Relaxed structures: PbZrO3/Ba0.5Sr0.5ZrO3 on PbZrO3(001)

Each layer is strained to the substrate's lattice, and an alloy is one ordered cell. In a superlattice, the layers' middles were held while the interfaces relaxed.

Bulk Ba0.5Sr0.5ZrO3, strained in its (001) plane, started from a⁻a⁻c⁺ tilts (Ba0.5Sr0.5ZrO3), relaxed in r2SCAN:
{"group": "Cmcm", "cell": {"a": 8.267, "b": 8.267, "c": 8.356}, "sites": [["Ba", "4c", 0, 0.0071, 0.75], ["O", "8e", 0.2249, 0, 0], ["O", "8f", 0, 0.2801, 0.5363], ["O", "8g", 0.2133, 0.2578, 0.25], ["Sr", "4c", 0, 0.4911, 0.25], ["Zr", "8d", 0.25, 0.25, 0]]}

Bulk Ba0.5Sr0.5ZrO3, strained in its (001) plane, started from a⁻a⁻c⁻ tilts (Ba0.5Sr0.5ZrO3), relaxed in r2SCAN:
{"group": "P2/c", "cell": {"a": 5.846, "b": 5.846, "c": 8.392, "beta": 90.19}, "sites": [["Ba", "2f", 0.5, 0.4998, 0.25], ["O", "2e", 0, 0.4672, 0.25], ["O", "2f", 0.5, 0.0224, 0.25], ["O", "4g", 0.2081, 0.2082, 0.5136], ["O", "4g", 0.2852, 0.2854, 0.9888], ["Sr", "2e", 0, 0.0069, 0.25], ["Zr", "2c", 0, 0.5, 0], ["Zr", "2d", 0.5, 0, 0]]}

A superlattice of the two layers (5 Ba, 72 O, 13 Pb, 6 Sr and 24 Zr atoms), relaxed in r2SCAN:
120
Lattice="5.846 0 0 0 5.846 0 0 0 49.8191" pbc="T T T"
Zr 2.951 2.945 0.031
Zr 0.008 5.808 0.027
O 4.267 1.347 0.225
O 4.564 4.228 0.357
O 0.239 0.182 2.1
Sr 0.004 2.791 2.112
O 2.596 2.842 2.1
Ba 2.949 5.8 2.106
O 4.549 4.21 3.889
O 4.262 1.334 4.116
Zr 2.909 2.922 4.187
Zr 5.844 5.822 4.187
O 1.602 4.521 4.273
O 1.296 1.619 4.48
Ba 2.887 0.045 6.273
Sr 5.798 2.974 6.265
O 3.2 3.067 6.271
O 5.651 5.601 6.274
O 1.286 1.637 8.053
Zr 0 0 8.356
O 4.238 1.315 8.356
Zr 2.923 2.923 8.356
O 1.608 4.531 8.356
O 4.56 4.209 8.659
O 0.169 0.26 10.445
O 2.663 2.754 10.445
Sr 0.052 2.871 10.445
Ba 2.965 5.805 10.445
O 4.56 4.209 12.231
Zr 0 0 12.534
O 4.238 1.315 12.534
Zr 2.923 2.923 12.534
O 1.608 4.531 12.534
O 1.286 1.637 12.837
Ba 2.881 0.041 14.623
Sr 5.794 2.975 14.623
O 3.183 3.092 14.623
O 5.677 5.586 14.623
O 1.283 1.636 16.414
Zr 2.908 2.922 16.711
O 1.617 4.539 16.657
Zr 0.001 5.828 16.714
O 4.247 1.324 16.776
O 4.557 4.206 17.006
O 0.233 0.19 18.802
Sr 0.004 2.819 18.793
O 2.607 2.849 18.808
Ba 2.959 5.775 18.809
O 4.582 4.219 20.563
O 4.275 1.36 20.741
Zr 0.001 0.014 20.893
Zr 2.932 2.894 20.886
O 1.264 1.686 21.145
O 1.646 4.576 21.075
Sr 5.837 3.047 22.919
O 3.289 3.146 22.961
Pb 2.92 5.657 22.968
O 5.514 5.654 22.964
O 1.23 1.688 24.711
O 1.666 4.588 24.755
Zr 0 0.035 25.017
Zr 2.899 2.861 25.012
O 4.185 1.266 25.206
O 4.591 4.177 25.299
O 2.576 3.097 27.088
Pb 5.771 3.068 27.074
Pb 2.885 5.594 27.084
O 0.4 5.698 27.092
O 4.207 1.281 28.909
O 4.572 4.199 28.855
Zr 5.829 0.039 29.163
Zr 2.922 2.879 29.176
O 1.291 1.632 29.452
O 1.662 4.575 29.456
O 3.332 3.014 31.234
Pb 0.018 3.068 31.227
O 5.47 5.701 31.228
Pb 2.861 5.79 31.211
O 1.269 1.652 32.99
O 1.654 4.575 32.99
Zr 0 0 33.302
Zr 2.923 2.923 33.302
O 4.192 1.271 33.615
O 4.577 4.194 33.615
O 0.41 0.046 35.367
Pb 5.803 2.85 35.367
O 2.513 2.969 35.367
Pb 2.966 5.773 35.367
O 4.192 1.271 37.119
O 4.577 4.194 37.119
Zr 0 0 37.431
Zr 2.923 2.923 37.431
O 1.269 1.652 37.744
O 1.654 4.575 37.744
Pb 2.88 0.073 39.496
O 3.333 2.877 39.496
Pb 0.043 2.996 39.496
O 5.436 5.8 39.496
O 1.263 1.653 41.244
O 1.643 4.563 41.276
Zr 2.946 2.953 41.55
Zr 5.84 5.833 41.547
O 4.186 1.263 41.828
O 4.584 4.187 41.844
Pb 2.973 0.143 43.638
O 0.34 0.189 43.632
Pb 0.048 2.731 43.632
O 2.532 2.748 43.624
O 4.592 4.178 45.448
O 4.142 1.228 45.452
Zr 2.934 2.98 45.689
Zr 0.019 5.793 45.693
O 1.673 4.597 45.906
O 1.234 1.681 45.975
Pb 2.996 0.248 47.74
O 5.474 0.162 47.762
Pb 0.066 2.729 47.804
O 3.235 2.757 47.752
O 1.295 1.651 49.613
O 1.657 4.579 49.692
